Relaxed structures from a DFT study of these cases:
- Co on Al's site in Al3Nb (I4/mmm)
- Co on Nb's site in Al3Nb (I4/mmm)

They can include metastable forms and reference structures, such as a clean host or a free molecule. Learned potentials proposed many of the starting structures, and made any amorphous part.

A periodic cell (Al191CoNb64, net moment 2.3 μB), relaxed in r2SCAN:
256
Lattice="0 0 -17.1583 0 -15.3384 8.5792 -15.3384 0 8.5792" pbc="T T T"
Al -0.006 -1.912 -15.02
Al -0.001 -7.67 -12.865
Al -0.001 -3.834 -12.872
Nb -1.917 -1.919 -12.87
Al -0.006 -9.591 -10.718
Al -1.917 -7.669 -10.722
Al -3.834 -5.751 -10.724
Al -0.001 -5.751 -10.724
Al -5.75 -3.833 -10.725
Al -1.917 -3.832 -10.726
Al -7.667 -1.916 -10.725
Al -3.833 -1.913 -10.728
Al -0.002 -1.913 -10.728
Al -9.585 0.001 -10.724
Al -1.917 0.001 -10.73
Al -1.917 -9.593 -8.579
Nb -3.835 -7.664 -8.579
Nb 0 -7.664 -8.579
Al -5.752 -5.751 -8.579
Al -1.917 -5.749 -8.579
Nb -7.669 -3.834 -8.579
Nb -3.835 -3.833 -8.579
Nb 0 -3.833 -8.579
Al -9.585 -1.917 -8.579
Al -5.75 -1.915 -8.579
Al -1.917 -1.915 -8.579
Nb -11.499 0 -8.579
Nb -7.668 0 -8.579
Nb -3.834 0 -8.579
Nb 0 0 -8.579
Al -1.917 -15.31 -6.482
Al -3.806 -13.421 -6.482
Al -0.028 -13.421 -6.482
Al -1.917 -11.532 -6.482
Al -5.747 -11.51 -6.441
Al -7.668 -9.588 -6.435
Al -3.828 -9.591 -6.441
Al -0.006 -9.591 -6.441
Al -9.587 -7.67 -6.434
Al -5.75 -7.671 -6.435
Al -1.917 -7.669 -6.436
Al -11.505 -5.752 -6.434
Al -7.668 -5.752 -6.434
Al -3.834 -5.751 -6.435
Al -0.001 -5.751 -6.435
Al -13.423 -3.833 -6.435
Al -9.586 -3.834 -6.434
Al -5.75 -3.833 -6.434
Al -1.917 -3.832 -6.432
Al -11.505 -1.915 -6.435
Al -7.667 -1.916 -6.434
Al -3.833 -1.913 -6.431
Al -0.002 -1.913 -6.431
Al -9.585 0.001 -6.435
Al -1.917 0.001 -6.428
Al -3.829 -15.333 -4.317
Al -0.005 -15.333 -4.317
Nb -5.754 -13.421 -4.29
Nb -1.917 -13.421 -4.292
Al -11.505 -11.504 -4.286
Al -7.668 -11.504 -4.293
Al -3.829 -11.509 -4.317
Al -0.005 -11.509 -4.317
Nb -9.586 -9.586 -4.29
Nb -5.751 -9.587 -4.29
Nb -1.917 -9.584 -4.29
Al -11.504 -7.67 -4.289
Al -7.669 -7.67 -4.29
Al -3.834 -7.67 -4.293
Al -0.001 -7.67 -4.293
Nb -13.421 -5.752 -4.29
Nb -9.586 -5.752 -4.29
Nb -5.752 -5.752 -4.29
Nb -1.917 -5.752 -4.29
Al -11.504 -3.834 -4.29
Al -7.669 -3.834 -4.289
Al -3.834 -3.834 -4.286
Al -0.001 -3.834 -4.286
Nb -13.422 -1.917 -4.29
Nb -9.586 -1.918 -4.29
Nb -5.751 -1.917 -4.289
Nb -1.917 -1.919 -4.289
Al -11.505 0.001 -4.293
Al -7.668 0.001 -4.286
Al -3.834 -13.421 -2.151
Al -0.001 -13.421 -2.151
Al -1.917 -11.505 -2.151
Al -5.748 -15.337 -2.149
Al -11.504 -13.421 -2.143
Al -7.666 -13.421 -2.147
Al -13.426 -11.51 -2.139
Al -9.585 -11.505 -2.145
Al -5.748 -11.505 -2.149
Al -11.505 -9.588 -2.144
Al -7.667 -9.588 -2.146
Al -3.833 -9.59 -2.149
Al -0.002 -9.59 -2.149
Al -13.423 -7.671 -2.144
Al -9.586 -7.67 -2.145
Al -5.75 -7.671 -2.146
Al -1.917 -7.672 -2.147
Al -11.505 -5.752 -2.145
Al -7.668 -5.752 -2.145
Al -3.834 -5.753 -2.145
Al -0.001 -5.753 -2.145
Al -13.423 -3.833 -2.146
Al -9.587 -3.834 -2.145
Al -5.75 -3.833 -2.144
Al -1.917 -3.835 -2.143
Al -11.506 -1.916 -2.146
Al -7.668 -1.915 -2.144
Al -3.828 -1.912 -2.139
Al -0.006 -1.912 -2.139
Al -9.588 0.001 -2.145
Al -13.428 -13.421 0
Al -9.584 -13.421 0
Al -5.75 -13.421 0
Al -1.917 -13.421 0
Nb -15.33 -11.496 0
Nb -11.499 -11.503 0
Nb -7.668 -11.504 0
Nb -3.834 -11.504 0
Nb 0 -11.504 0
Al -13.421 -9.586 0
Al -9.585 -9.587 0
Al -5.75 -9.588 0
Al -1.917 -9.589 0
Nb -11.503 -7.668 0
Nb -7.669 -7.67 0
Nb -3.835 -7.67 0
Nb 0 -7.67 0
Al -13.421 -5.751 0
Al -9.586 -5.752 0
Al -5.752 -5.753 0
Al -1.917 -5.754 0
Nb -11.504 -3.834 0
Nb -7.67 -3.835 0
Nb -3.835 -3.84 0
Nb 0 -3.84 0
Al -13.423 -1.915 0
Al -9.588 -1.917 0
Al -5.752 -1.918 0
Al -1.917 -1.911 0
Nb -11.505 0 0
Nb -7.674 0 0
Nb -3.843 -0.008 0
Al -13.426 -15.332 2.139
Al -5.748 -15.337 2.149
Al -11.504 -13.421 2.143
Al -7.666 -13.421 2.147
Al -13.426 -11.51 2.139
Al -9.585 -11.505 2.145
Al -5.748 -11.505 2.149
Al -11.505 -9.588 2.144
Al -7.667 -9.588 2.146
Al -3.833 -9.59 2.149
Al -0.002 -9.59 2.149
Al -13.423 -7.671 2.144
Al -9.586 -7.67 2.145
Al -5.75 -7.671 2.146
Al -1.917 -7.672 2.147
Al -11.505 -5.752 2.145
Al -7.668 -5.752 2.145
Al -3.834 -5.753 2.145
Al -0.001 -5.753 2.145
Al -13.423 -3.833 2.146
Al -9.587 -3.834 2.145
Al -5.75 -3.833 2.144
Al -1.917 -3.835 2.143
Al -11.506 -1.916 2.146
Al -7.668 -1.915 2.144
Al -3.828 -1.912 2.139
Al -9.588 0.001 2.145
Al -3.834 -13.421 2.151
Al -0.001 -13.421 2.151
Al -1.917 -11.505 2.151
Al -3.829 -15.333 4.317
Al -0.005 -15.333 4.317
Nb -13.419 -13.421 4.289
Nb -9.586 -13.421 4.29
Nb -5.754 -13.421 4.29
Nb -1.917 -13.421 4.292
Al -11.505 -11.504 4.286
Al -7.668 -11.504 4.293
Al -3.829 -11.509 4.317
Al -0.005 -11.509 4.317
Nb -13.422 -9.587 4.289
Nb -9.586 -9.586 4.29
Nb -5.751 -9.587 4.29
Nb -1.917 -9.584 4.29
Al -11.504 -7.67 4.289
Al -7.669 -7.67 4.29
Al -3.834 -7.67 4.293
Nb -13.421 -5.752 4.29
Nb -9.586 -5.752 4.29
Nb -5.752 -5.752 4.29
Nb -1.917 -5.752 4.29
Al -11.504 -3.834 4.29
Al -7.669 -3.834 4.289
Al -3.834 -3.834 4.286
Nb -13.422 -1.917 4.29
Nb -9.586 -1.918 4.29
Nb -5.751 -1.917 4.289
Al -11.505 0.001 4.293
Al -7.668 0.001 4.286
Al -13.425 -15.337 6.431
Al -5.747 -15.332 6.441
Al -11.507 -13.421 6.432
Al -7.669 -13.421 6.436
Al -13.425 -11.505 6.431
Al -9.588 -11.505 6.435
Al -5.747 -11.51 6.441
Al -11.506 -9.588 6.434
Al -7.668 -9.588 6.435
Al -3.828 -9.591 6.441
Al -13.423 -7.671 6.434
Al -9.587 -7.67 6.434
Al -5.75 -7.671 6.435
Al -11.505 -5.752 6.434
Al -7.668 -5.752 6.434
Al -13.423 -3.833 6.435
Al -9.586 -3.834 6.434
Al -11.505 -1.915 6.435
Al -1.917 -15.31 6.482
Al -3.806 -13.421 6.482
Al -0.028 -13.421 6.482
Al -1.917 -11.532 6.482
Al -13.423 -13.421 8.579
Al -9.589 -13.421 8.579
Al -5.745 -13.421 8.579
Co -1.917 -13.421 8.579
Nb -11.505 -11.504 8.579
Nb -7.674 -11.503 8.579
Nb -3.843 -11.496 8.579
Al -13.423 -9.588 8.579
Al -9.588 -9.587 8.579
Al -5.752 -9.586 8.579
Nb -11.504 -7.67 8.579
Nb -7.67 -7.668 8.579
Al -13.421 -5.753 8.579
Al -9.586 -5.752 8.579
Nb -11.503 -3.835 8.579
Al -13.421 -1.918 8.579
Nb -15.33 -0.008 8.579
Al -13.425 -15.337 10.728
Al -5.747 -15.332 10.718
Al -11.507 -13.421 10.726
Al -7.669 -13.421 10.722
Al -13.425 -11.505 10.728
Al -9.588 -11.505 10.724
Al -11.506 -9.588 10.725
Al -13.423 -7.671 10.725
Nb -13.419 -13.421 12.87
Nb -9.586 -13.421 12.869
Nb -13.422 -9.587 12.869
Al -13.426 -15.332 15.02

A periodic cell (Al191CoNb64, net moment 2.2 μB), relaxed in r2SCAN:
256
Lattice="0 0 -17.1583 0 -15.3384 8.5792 -15.3384 0 8.5792" pbc="T T T"
Al 0 -1.917 -15.012
Al 0 -3.834 -12.871
Nb -1.918 -1.919 -12.866
Al 0 0.001 -12.878
Al 0 -9.576 -10.723
Al -1.919 -7.668 -10.726
Al -3.834 -5.751 -10.724
Al 0 -5.751 -10.724
Al -5.751 -3.834 -10.724
Al -1.917 -3.833 -10.723
Al -7.669 -1.917 -10.724
Al -3.833 -1.916 -10.724
Al 0 -1.915 -10.722
Al -9.585 -0.001 -10.722
Al -5.75 0.001 -10.725
Al -1.916 0.001 -10.724
Nb 0 -11.47 -8.568
Al -1.92 -9.587 -8.586
Nb -3.834 -7.668 -8.58
Nb 0 -7.665 -8.579
Al -5.752 -5.752 -8.579
Al -1.917 -5.751 -8.579
Nb -7.67 -3.834 -8.579
Nb -3.835 -3.834 -8.579
Nb 0 -3.834 -8.58
Al -9.591 -1.914 -8.582
Al -5.752 -1.917 -8.579
Al -1.916 -1.914 -8.571
Nb -7.67 0 -8.579
Nb -3.837 -0.001 -8.582
Nb 0 0.001 -8.576
Al -3.819 -13.421 -6.451
Al 0 -13.421 -6.456
Al -1.911 -15.33 -6.448
Al -5.747 -11.508 -6.435
Al -1.911 -11.512 -6.448
Al -7.667 -9.588 -6.435
Al -3.83 -9.589 -6.435
Al 0 -9.587 -6.433
Al -9.588 -7.672 -6.434
Al -5.75 -7.67 -6.435
Al -1.917 -7.669 -6.434
Al -11.505 -5.754 -6.434
Al -7.669 -5.752 -6.434
Al 0 -5.75 -6.435
Al -3.833 -5.749 -6.434
Al -13.421 -3.834 -6.434
Al -9.589 -3.833 -6.435
Al -5.751 -3.832 -6.434
Al -1.913 -3.83 -6.434
Al -11.509 -1.914 -6.435
Al -7.672 -1.916 -6.435
Al -3.832 -1.913 -6.433
Al 0 -1.901 -6.418
Al -5.752 0 -6.435
Al -3.832 -15.337 -4.298
Nb -9.582 -13.421 -4.29
Nb -5.752 -13.421 -4.289
Nb -1.916 -13.421 -4.292
Al -11.505 -11.501 -4.282
Al -7.668 -11.504 -4.29
Al -3.832 -11.505 -4.298
Al 0 -11.505 -4.299
Nb -9.586 -9.587 -4.289
Nb -5.751 -9.586 -4.29
Nb -1.918 -9.584 -4.287
Al -11.507 -7.674 -4.286
Al -7.669 -7.669 -4.29
Al -3.834 -7.669 -4.29
Al 0 -7.669 -4.292
Nb -13.421 -5.752 -4.29
Nb -9.587 -5.753 -4.29
Nb -5.751 -5.751 -4.29
Nb -1.917 -5.751 -4.29
Al -11.504 -3.835 -4.29
Al -7.67 -3.834 -4.29
Al -3.831 -3.83 -4.286
Al 0 -3.831 -4.292
Nb -13.42 -1.919 -4.287
Nb -9.587 -1.917 -4.29
Nb -5.753 -1.917 -4.289
Nb -1.911 -1.913 -4.29
Al -7.67 0 -4.29
Al -3.834 -0.003 -4.282
Al -11.494 -13.421 -2.146
Al -7.669 -13.421 -2.144
Al -3.832 -13.421 -2.146
Al 0 -13.421 -2.145
Al -13.459 -11.541 -2.145
Al -9.585 -11.502 -2.143
Al -5.75 -11.505 -2.146
Al -1.916 -11.505 -2.145
Al -11.52 -9.602 -2.145
Al -7.669 -9.587 -2.145
Al -3.833 -9.588 -2.145
Al 0 -9.589 -2.143
Al -13.42 -7.668 -2.147
Al -9.591 -7.674 -2.145
Al -5.751 -7.67 -2.145
Al -1.917 -7.671 -2.144
Al -11.504 -5.751 -2.145
Al -7.669 -5.752 -2.145
Al -3.834 -5.752 -2.145
Al 0 -5.752 -2.145
Al -13.422 -3.833 -2.144
Al -9.587 -3.834 -2.145
Al -5.747 -3.83 -2.145
Al -1.919 -3.836 -2.147
Al -11.505 -1.916 -2.145
Al -7.67 -1.917 -2.145
Al -3.819 -1.901 -2.145
Al 0 -1.927 -2.144
Al -13.422 0.001 -2.145
Al -9.588 0.001 -2.146
Al -5.753 -0.001 -2.143
Al -13.483 -13.421 -0.15
Nb -11.508 -15.332 0.001
Al -9.59 -13.421 0.002
Al -5.752 -13.421 0.002
Al -1.916 -13.421 0.009
Nb -11.508 -11.51 0.001
Nb -7.67 -11.504 0
Nb -3.837 -11.503 -0.003
Nb 0 -11.505 0.003
Al -13.419 -9.587 -0.007
Al -9.591 -9.59 -0.003
Al -5.752 -9.587 0
Al -1.916 -9.59 0.008
Nb -11.504 -7.668 0
Nb -7.67 -7.67 0
Nb -3.835 -7.67 0
Nb 0 -7.669 0
Al -13.421 -5.751 0
Al -9.587 -5.752 0
Al -5.752 -5.752 0
Al -1.917 -5.753 0
Nb -11.504 -3.834 0
Nb -7.668 -3.834 0
Nb -3.834 -3.835 0
Nb 0 -3.839 0
Al -13.423 -1.914 0.008
Al -9.586 -1.917 0
Al -5.747 -1.914 -0.003
Al -1.92 -1.917 -0.007
Nb -11.502 -0.001 -0.003
Nb -7.669 0 0
Nb 0 -0.034 0.012
Al -13.428 -15.33 2.131
Al -9.591 -15.334 2.144
Al -11.52 -13.421 2.129
Al -7.671 -13.421 2.145
Al -3.834 -13.421 2.144
Al -13.428 -11.512 2.131
Al -9.591 -11.508 2.144
Al -5.752 -11.504 2.145
Al -11.509 -9.589 2.144
Al -7.672 -9.588 2.144
Al -3.832 -9.591 2.146
Al -13.421 -7.669 2.145
Al -9.589 -7.67 2.144
Al -5.751 -7.672 2.145
Al -1.913 -7.674 2.145
Al -7.669 -5.752 2.145
Al -3.833 -5.754 2.145
Al 0 -5.753 2.145
Al -11.505 -5.749 2.145
Al -13.425 -3.83 2.145
Al -9.588 -3.832 2.145
Al -5.75 -3.833 2.144
Al -1.917 -3.834 2.145
Al -11.507 -1.913 2.146
Al -7.667 -1.916 2.144
Al -3.83 -1.914 2.144
Al -9.587 0 2.145
Al -1.909 -15.332 2.158
Al 0 -13.421 2.167
Al -1.909 -11.51 2.158
Al 0 -9.603 2.161
Al -11.507 -15.337 4.281
Nb -13.422 -13.421 4.287
Nb -9.587 -13.421 4.29
Nb -5.756 -13.421 4.289
Nb -1.951 -13.421 4.278
Al -11.507 -11.505 4.281
Al -7.67 -11.504 4.29
Al -3.834 -11.501 4.297
Nb -13.42 -9.584 4.292
Nb -9.587 -9.586 4.289
Nb -5.753 -9.587 4.29
Nb -1.911 -9.59 4.289
Al -11.504 -7.669 4.289
Al -7.67 -7.669 4.289
Al -3.831 -7.674 4.293
Al 0 -7.673 4.288
Nb -13.421 -5.751 4.289
Nb -9.587 -5.751 4.29
Nb -5.751 -5.753 4.29
Nb -1.917 -5.752 4.289
Al -11.507 -3.83 4.293
Al -7.669 -3.834 4.289
Al -3.834 -3.835 4.289
Nb -13.427 -1.913 4.289
Nb -9.586 -1.917 4.29
Nb -5.751 -1.917 4.289
Al -11.505 -0.003 4.297
Al -7.668 0 4.29
Al 0 -15.276 4.439
Al 0 -11.566 4.439
Al -1.88 -15.301 6.434
Al -11.506 -13.421 6.433
Al -7.67 -13.421 6.435
Al -3.845 -13.421 6.433
Co 0 -13.421 6.434
Al -13.422 -11.505 6.434
Al -9.588 -11.505 6.434
Al -5.753 -11.502 6.436
Al -1.88 -11.541 6.434
Al -11.505 -9.588 6.434
Al -7.67 -9.587 6.434
Al -3.819 -9.602 6.434
Al -13.422 -7.671 6.435
Al -9.587 -7.67 6.434
Al -5.747 -7.674 6.434
Al -11.504 -5.752 6.435
Al -7.669 -5.752 6.434
Al -13.42 -3.836 6.432
Al -9.591 -3.83 6.434
Al -11.52 -1.901 6.434
Al -1.855 -13.421 8.429
Nb -3.831 -15.332 8.58
Al -13.422 -13.421 8.588
Al -9.587 -13.421 8.581
Al -5.748 -13.421 8.581
Nb -11.502 -11.503 8.576
Nb -7.669 -11.504 8.579
Nb -3.831 -11.51 8.58
Al -13.423 -9.59 8.587
Al -9.586 -9.587 8.579
Al -5.747 -9.59 8.576
Nb -11.504 -7.67 8.58
Nb -7.668 -7.67 8.579
Al -13.421 -5.753 8.579
Al -9.587 -5.752 8.579
Nb -11.504 -3.835 8.579
Al -13.419 -1.917 8.572
Al -13.43 -15.332 10.737
Al -5.747 -15.334 10.724
Al -11.505 -13.421 10.723
Al -7.668 -13.421 10.724
Al -13.43 -11.51 10.737
Al -9.587 -11.504 10.724
Al -11.507 -9.591 10.725
Al -13.425 -7.674 10.724
Nb -13.387 -13.421 12.857
Nb -13.427 -9.59 12.868
Al -13.459 -15.301 15.014

A periodic cell (Al192CoNb63), relaxed in r2SCAN:
256
Lattice="0 0 -17.1583 0 -15.3384 8.5792 -15.3384 0 8.5792" pbc="T T T"
Al -0.001 -3.838 -12.878
Nb -1.905 -1.905 -12.898
Al -3.838 -0.001 -12.878
Al -0.001 -9.587 -10.724
Al -1.919 -7.669 -10.724
Al -3.834 -5.75 -10.726
Al 0 -5.752 -10.725
Al -5.75 -3.834 -10.726
Al -1.915 -3.835 -10.728
Al -7.669 -1.919 -10.724
Al -3.835 -1.915 -10.728
Al 0 -1.914 -10.731
Al -9.587 -0.001 -10.724
Al -5.752 0 -10.725
Al -1.914 0 -10.731
Nb 0 -11.49 -8.579
Al -1.92 -9.588 -8.579
Nb -3.834 -7.668 -8.579
Nb -0.001 -7.67 -8.579
Al -5.75 -5.75 -8.579
Al -1.917 -5.752 -8.579
Nb -7.668 -3.834 -8.579
Nb -3.83 -3.83 -8.579
Nb -0.001 -3.83 -8.579
Al -9.588 -1.92 -8.579
Al -5.752 -1.917 -8.579
Al -1.916 -1.916 -8.579
Nb -11.49 0 -8.579
Nb -7.67 -0.001 -8.579
Nb -3.83 -0.001 -8.579
Nb -0.001 -0.001 -8.579
Al -1.918 -15.334 -6.459
Al -3.835 -13.425 -6.454
Al -1.916 -11.513 -6.453
Al -13.425 -3.835 -6.454
Al -15.334 -1.918 -6.459
Al -11.513 -1.916 -6.453
Al -5.752 -11.505 -6.436
Al -7.669 -9.587 -6.435
Al -3.832 -9.589 -6.437
Al -0.001 -9.587 -6.434
Al -9.587 -7.669 -6.435
Al -5.751 -7.669 -6.435
Al -1.919 -7.669 -6.434
Al -11.505 -5.752 -6.436
Al -7.669 -5.751 -6.435
Al -3.834 -5.75 -6.432
Al 0 -5.752 -6.433
Al -9.589 -3.832 -6.437
Al -5.75 -3.834 -6.432
Al -1.915 -3.835 -6.43
Al -7.669 -1.919 -6.434
Al -3.835 -1.915 -6.43
Al 0 -1.914 -6.427
Al -9.587 -0.001 -6.434
Al -5.752 0 -6.433
Al -1.914 0 -6.427
Nb -5.752 -13.421 -4.288
Nb -1.907 -13.434 -4.317
Al -11.507 -11.507 -4.283
Al -7.669 -11.504 -4.29
Al -3.829 -11.511 -4.3
Al 0 -11.504 -4.299
Nb -9.588 -9.588 -4.289
Nb -5.749 -9.589 -4.292
Nb -1.917 -9.589 -4.291
Al -11.504 -7.669 -4.29
Al -7.669 -7.669 -4.29
Al -3.835 -7.67 -4.291
Al -0.001 -7.67 -4.29
Nb -13.421 -5.752 -4.288
Nb -1.918 -5.753 -4.291
Nb -9.589 -5.749 -4.292
Nb -5.749 -5.749 -4.288
Al -11.511 -3.829 -4.3
Al -7.67 -3.835 -4.291
Al -3.828 -3.828 -4.278
Al -0.001 -3.838 -4.281
Nb -13.434 -1.907 -4.317
Nb -9.589 -1.917 -4.291
Nb -5.753 -1.918 -4.291
Nb -1.905 -1.905 -4.26
Al -11.504 0 -4.299
Al -7.67 -0.001 -4.29
Al -3.838 -0.001 -4.281
Al 0 -13.424 -2.152
Al -13.424 0 -2.152
Al -11.501 -13.419 -2.132
Al -7.669 -13.421 -2.145
Al -3.835 -13.424 -2.149
Al -13.419 -11.501 -2.132
Al -9.584 -11.502 -2.143
Al -5.75 -11.505 -2.147
Al -1.915 -11.504 -2.149
Al -11.502 -9.584 -2.143
Al -7.667 -9.586 -2.145
Al -3.834 -9.589 -2.147
Al 0 -9.587 -2.147
Al -13.421 -7.669 -2.145
Al -9.586 -7.667 -2.145
Al -5.751 -7.669 -2.145
Al -1.919 -7.67 -2.146
Al -11.505 -5.75 -2.147
Al -7.669 -5.751 -2.145
Al -3.833 -5.751 -2.143
Al -0.002 -5.753 -2.149
Al -13.424 -3.835 -2.149
Al -9.589 -3.834 -2.147
Al -5.751 -3.833 -2.143
Al -1.916 -3.831 -2.124
Al -11.504 -1.915 -2.149
Al -7.67 -1.919 -2.146
Al -3.831 -1.916 -2.124
Al -9.587 0 -2.147
Al -5.753 -0.002 -2.149
Co -15.173 -15.173 0
Al -13.45 -13.45 0
Al -9.582 -13.418 0
Al -5.751 -13.422 0
Al -1.916 -13.423 0
Nb -11.505 -11.505 0
Nb -7.667 -11.503 0
Nb -3.83 -11.508 0
Nb 0 -11.508 0
Al -13.418 -9.582 0
Al -9.586 -9.586 0
Al -5.75 -9.588 0
Al -1.917 -9.587 0
Nb -11.503 -7.667 0
Nb -7.668 -7.668 0
Nb -3.835 -7.672 0
Nb -0.001 -7.667 0
Al -13.422 -5.751 0
Al -1.925 -5.756 0
Al -9.588 -5.75 0
Al -5.747 -5.747 0
Nb -0.006 -3.869 0
Nb -11.508 -3.83 0
Nb -7.672 -3.835 0
Nb -3.824 -3.824 0
Al -13.423 -1.916 0
Al -9.587 -1.917 0
Al -5.756 -1.925 0
Al -1.811 -1.811 0
Nb -11.508 0 0
Nb -7.667 -0.001 0
Nb -3.869 -0.006 0
Al -13.421 -15.327 2.112
Al -15.327 -13.421 2.112
Al -11.501 -13.419 2.132
Al -7.669 -13.421 2.145
Al -3.835 -13.424 2.149
Al -13.419 -11.501 2.132
Al -9.584 -11.502 2.143
Al -5.75 -11.505 2.147
Al -1.915 -11.504 2.149
Al -11.502 -9.584 2.143
Al -7.667 -9.586 2.145
Al -3.834 -9.589 2.147
Al 0 -9.587 2.147
Al -13.421 -7.669 2.145
Al -9.586 -7.667 2.145
Al -5.751 -7.669 2.145
Al -1.919 -7.67 2.146
Al -11.505 -5.75 2.147
Al -7.669 -5.751 2.145
Al -3.833 -5.751 2.143
Al -0.002 -5.753 2.149
Al -13.424 -3.835 2.149
Al -9.589 -3.834 2.147
Al -5.751 -3.833 2.143
Al -1.916 -3.831 2.124
Al -11.504 -1.915 2.149
Al -7.67 -1.919 2.146
Al -3.831 -1.916 2.124
Al -9.587 0 2.147
Al -5.753 -0.002 2.149
Al 0 -13.424 2.152
Al -13.424 0 2.152
Al -15.336 -15.336 4.253
Nb -13.429 -13.429 4.265
Nb -9.587 -13.421 4.289
Nb -5.752 -13.421 4.288
Nb -1.907 -13.434 4.317
Al -11.507 -11.507 4.283
Al -7.669 -11.504 4.29
Al -3.829 -11.511 4.3
Al 0 -11.504 4.299
Nb -13.421 -9.587 4.289
Nb -9.588 -9.588 4.289
Nb -5.749 -9.589 4.292
Nb -1.917 -9.589 4.291
Al -11.504 -7.669 4.29
Al -7.669 -7.669 4.29
Al -3.835 -7.67 4.291
Al -0.001 -7.67 4.29
Nb -13.421 -5.752 4.288
Nb -1.918 -5.753 4.291
Nb -9.589 -5.749 4.292
Nb -5.749 -5.749 4.288
Al -11.511 -3.829 4.3
Al -7.67 -3.835 4.291
Al -3.828 -3.828 4.278
Nb -13.434 -1.907 4.317
Nb -9.589 -1.917 4.291
Nb -5.753 -1.918 4.291
Al -11.504 0 4.299
Al -7.67 -0.001 4.29
Al -11.504 -13.423 6.431
Al -7.669 -13.421 6.433
Al -13.423 -11.504 6.431
Al -9.587 -11.505 6.433
Al -5.752 -11.505 6.436
Al -11.505 -9.587 6.433
Al -7.669 -9.587 6.435
Al -3.832 -9.589 6.437
Al -13.421 -7.669 6.433
Al -9.587 -7.669 6.435
Al -5.751 -7.669 6.435
Al -11.505 -5.752 6.436
Al -7.669 -5.751 6.435
Al -9.589 -3.832 6.437
Al -1.918 -15.334 6.459
Al -3.835 -13.425 6.454
Al -1.916 -11.513 6.453
Al -13.425 -3.835 6.454
Al -15.334 -1.918 6.459
Al -11.513 -1.916 6.453
Al -1.842 -13.525 8.579
Al -13.422 -13.422 8.579
Al -9.586 -13.422 8.579
Al -5.757 -13.417 8.579
Nb -11.508 -11.508 8.579
Nb -7.671 -11.504 8.579
Nb -3.825 -11.517 8.579
Al -13.422 -9.586 8.579
Al -9.587 -9.587 8.579
Al -5.747 -9.591 8.579
Nb -11.504 -7.671 8.579
Nb -7.669 -7.669 8.579
Al -13.417 -5.757 8.579
Al -9.591 -5.747 8.579
Nb -11.517 -3.825 8.579
Al -13.525 -1.842 8.579
Al -11.504 -13.423 10.727
Al -7.669 -13.421 10.725
Al -13.423 -11.504 10.727
Al -9.587 -11.505 10.725
Al -11.505 -9.587 10.725
Al -13.421 -7.669 10.725
Al -15.336 -15.336 12.905
Nb -13.429 -13.429 12.893
Nb -9.587 -13.421 12.869
Nb -13.421 -9.587 12.869
Al -13.421 -15.327 15.046
Al -15.327 -13.421 15.046
